Relaxed surfaces of Li2ZrN2 (P-3m1)

Miller indices refer to the conventional cell with roughly a = 3.2 Å, c = 5.3 Å. A slab's termination, or an adsorbate's site, needn't be the most stable one. Unless it was free, the lattice is the bulk crystal's, which may come from another functional.

A (0001) slab (6 Li, 6 N and 3 Zr atoms), relaxed in LDA:
15
Lattice="3.2327 0 0 -1.6164 2.7996 0 0 0 29.7757" pbc="T T F"
Li 1.616 0.933 7.509
N 0 1.866 8.359
Zr 0 0 9.555
N 1.616 0.933 10.754
Li 0 1.866 11.604
Li 1.616 0.933 12.839
N 0 1.866 13.69
Zr 0 0 14.888
N 1.616 0.933 16.086
Li 0 1.866 16.937
Li 1.616 0.933 18.172
N 0 1.866 19.021
Zr 0 0 20.221
N 1.616 0.933 21.417
Li 0 1.866 22.267
